Relaxed crystal structures

TaRu2B (Fm-3m), relaxed in r2SCAN:
{"group": "Fm-3m", "cell": {"a": 5.924}, "sites": [["Ru", "8c", 0.25, 0.25, 0.25], ["Ta", "4a", 0, 0, 0], ["B", "4b", 0.5, 0.5, 0.5]]}

V2ReRu (Fm-3m), relaxed in r2SCAN:
{"group": "Fm-3m", "cell": {"a": 6.013}, "sites": [["V", "8c", 0.25, 0.25, 0.25], ["Re", "4a", 0, 0, 0], ["Ru", "4b", 0.5, 0.5, 0.5]]}

Ru2CrSi (Fm-3m), relaxed in LDA:
{"group": "Fm-3m", "cell": {"a": 5.81}, "sites": [["Ru", "8c", 0.25, 0.25, 0.25], ["Cr", "4a", 0, 0, 0], ["Si", "4b", 0.5, 0.5, 0.5]]}
